Relaxed surfaces of SiTeSe (Cc)

Miller indices refer to the conventional cell with roughly a = 8.6 Å, b = 8.9 Å, c = 6.5 Å, beta = 133.8°. A slab's termination, or an adsorbate's site, needn't be the most stable one. Unless it was free, the lattice is the bulk crystal's, which may come from another functional.

A (10-1) slab (10 Se, 10 Si and 10 Te atoms), relaxed in r2SCAN+rVV10 with the first 12 atoms held:
30
Lattice="6.245 0 0 0 8.7331 0 0 0 30.4297" pbc="T T F"
Te 0.159 1.037 13.549
Te 3.281 3.329 13.549
Se 0.1 5.582 13.63
Se 3.223 7.518 13.63
Si 4.164 5.541 14.342
Si 1.041 7.559 14.342
Te 3.627 5.404 16.799
Te 0.505 7.696 16.799
Se 3.569 1.215 16.881
Se 0.446 3.152 16.881
Si 1.387 1.174 17.592
Si 4.51 3.192 17.592
Se 3.134 7.809 7.276
Se 6.142 5.545 7.448
Si 0.75 7.878 7.437
Si 4.389 6.432 8.524
Te 0.119 7.679 10.023
Te 2.845 5.222 10.058
Se 6.027 3.139 10.345
Se 2.899 1.206 10.418
Si 0.691 1.181 11.102
Si 3.868 3.183 11.107
Se 4.03 7.562 19.61
Se 0.919 5.577 19.773
Te 0.977 0.975 20.106
Te 4.102 3.44 20.098
Si 5.052 5.745 20.569
Si 1.998 7.443 20.595
Te 5.018 6.255 23.045
Te 2.256 7.033 23.087

A (010) slab (8 Se, 8 Si and 8 Te atoms), relaxed in r2SCAN+rVV10:
24
Lattice="6.245 0 0 -0.6922 6.5005 0 0 0 29.6518" pbc="T T F"
Te 4.87 4.444 6.306
Se 2.148 0.666 7.373
Si -0.566 6.137 7.633
Se 5.316 0.829 9.237
Si 2.48 6.491 9.317
Te 1.998 4.026 9.35
Te 2.237 0.768 11.512
Si 2.76 3.228 11.609
Se 4.946 3.943 11.668
Si 5.89 3.242 13.646
Se 1.824 3.958 13.583
Te 5.358 0.783 13.793
Te 5.012 4.033 15.859
Si 5.544 6.492 16.005
Se 2.17 0.708 16.069
Se 5.292 0.692 17.984
Si 2.414 6.478 18.043
Te 1.891 4.019 18.139
Te 2.344 0.776 20.301
Si 2.826 3.241 20.335
Se 4.97 4.08 20.415
Si -0.22 2.887 22.019
Se 1.802 3.917 22.279
Te 5.216 1.194 23.346

A (10-1) slab (20 Se, 20 Si and 20 Te atoms), relaxed in r2SCAN+rVV10 with the first 24 atoms held:
60
Lattice="8.7331 0 0 0 12.4899 0 0 0 30.5112" pbc="T T F"
Te 1.037 0.534 13.63
Te 3.329 3.656 13.63
Te 1.037 6.778 13.63
Te 3.329 9.901 13.63
Se 5.582 0.592 13.712
Se 7.518 3.714 13.712
Se 5.582 6.837 13.712
Se 7.518 9.959 13.712
Si 5.541 2.774 14.423
Si 7.559 5.896 14.423
Si 5.541 9.019 14.423
Si 7.559 12.141 14.423
Te 7.696 0.187 16.881
Te 5.404 3.31 16.881
Te 7.696 6.432 16.881
Te 5.404 9.555 16.881
Se 3.152 0.246 16.962
Se 1.215 3.368 16.962
Se 3.152 6.491 16.962
Se 1.215 9.613 16.962
Si 3.192 2.427 17.674
Si 1.174 5.55 17.674
Si 3.192 8.672 17.674
Si 1.174 11.795 17.674
Te 3.865 4.114 6.385
Te 0.973 7.015 6.819
Se 5.961 7.008 7.114
Se 5.281 0.751 7.401
Se 7.721 3.493 7.456
Se 7.913 10.59 7.46
Si 7.75 5.698 7.72
Si 5.413 3.059 7.836
Si 7.768 8.345 7.786
Si 6.448 11.862 8.805
Te 5.086 9.807 9.493
Te 7.718 6.926 10.102
Te 5.384 3.733 10.308
Se 3.019 0.854 10.438
Te 7.657 0.858 10.417
Se 1.244 4.067 10.437
Se 3.222 7.174 10.505
Se 1.15 10.169 10.6
Si 3.176 3.038 11.187
Si 1.247 6.241 11.18
Si 3.231 9.403 11.166
Si 1.085 12.373 11.216
Se 5.586 12.344 19.805
Se 5.635 6.087 19.943
Se 7.532 3.013 19.954
Si 5.682 8.252 20.024
Te 0.988 5.988 20.134
Te 3.444 9.306 20.115
Te 3.387 2.935 20.15
Te 1.008 12.28 20.151
Se 7.607 9.22 20.633
Si 5.666 1.976 20.7
Si 7.425 11.546 20.843
Si 7.526 5.047 21.188
Te 5.448 1.622 23.183
Te 7.578 12.387 23.227

A (11-1) slab (12 Se, 12 Si and 12 Te atoms), relaxed in r2SCAN+rVV10 with the first 14 atoms held:
36
Lattice="6.1106 0 0 0.4357 11.1263 0 0 0 29.9035" pbc="T T F"
Te 2.378 1.423 12.344
Te 5.651 6.986 12.344
Se 2.499 5.056 13.755
Se 5.772 10.619 13.755
Si 3.937 1.228 14.301
Si 1.1 6.791 14.301
Se 5.301 2.98 14.911
Se 2.464 8.543 14.911
Si 3.961 4.745 15.506
Si 1.123 10.308 15.506
Te 2.289 0.989 16.19
Te 5.562 6.552 16.19
Te 2.508 4.606 17.559
Te 5.781 10.169 17.559
Te 3.418 10.128 6.969
Se 5.673 7.397 8.496
Se 2.261 1.39 8.656
Si 4.331 9.214 9.012
Se 2.298 5.286 9.699
Si 1.417 3.204 9.995
Se 5.762 10.728 10.069
Si 3.891 1.316 10.289
Si 0.969 7.11 10.272
Te 5.153 3.513 10.572
Te 2.682 8.819 10.925
Se 2.694 8.354 19.034
Se 5.198 2.626 19.37
Si 1.227 10.044 19.523
Si 4.105 4.678 19.569
Si 1.304 2.823 19.797
Se 5.551 6.396 19.791
Se 2.159 0.725 20.052
Si 4.172 7.974 20.793
Te 2.342 4.722 21.386
Te 5.772 9.816 21.474
Te 3.304 7.139 22.915

A (021) slab (20 Se, 20 Si and 20 Te atoms), relaxed in r2SCAN+rVV10 with the first 24 atoms held:
60
Lattice="8.5493 0 0 0.437 12.9018 0 0 0 30.3873" pbc="T T F"
Si 6.085 2.827 12.653
Si 6.304 9.278 12.653
Si 8.332 6.165 12.775
Si 8.55 12.615 12.775
Se 8.043 1.919 13.433
Se 8.262 8.37 13.433
Te 6.115 5.197 13.478
Te 6.334 11.648 13.478
Te 3.869 2.045 13.558
Se 1.74 5.311 13.615
Te 4.087 8.496 13.558
Se 1.959 11.762 13.615
Si 1.811 5.783 15.867
Si 2.029 12.234 15.867
Si 3.839 2.669 15.989
Si 4.057 9.12 15.989
Se 3.769 4.874 16.647
Se 3.987 11.325 16.647
Te 1.622 1.702 16.692
Te 1.84 8.153 16.692
Se 5.797 1.816 16.829
Te 8.143 5.001 16.772
Se 6.015 8.267 16.829
Te 8.362 11.452 16.772
Se 1.924 0.5 7.397
Te 3.998 2.011 7.352
Si 2.067 6.09 8.881
Te 2.031 8.706 9.433
Si 3.897 3.159 9.643
Si 1.872 0.156 9.653
Se 4.051 5.4 9.973
Si 4.017 9.799 10.179
Te 8.434 5.718 10.315
Te 8.67 11.998 10.318
Se 5.896 2.285 10.43
Se 6.017 8.765 10.409
Se 4.28 12.012 10.362
Te 1.729 2.432 10.638
Si 5.811 2.377 19.05
Si 6.112 8.726 19.095
Si 8.206 5.546 19.2
Si 8.368 12.149 19.174
Se 7.758 1.449 19.808
Se 8.058 7.776 19.862
Te 6.01 4.697 19.987
Te 6.248 11.071 20.01
Se 1.837 11.583 20.057
Te 3.745 1.508 20.186
Te 3.809 8.208 20.186
Se 1.669 5.146 20.291
Si 2.48 3.281 21.456
Si 1.767 12.21 22.296
Si 3.403 6.701 22.563
Si 3.681 9.363 22.576
Se 3.842 4.482 22.918
Se 3.943 11.571 22.91
Te 1.141 1.769 22.987
Te 1.39 8.418 23.022
Se 5.092 7.911 23.654
Te 8.609 11.17 23.66
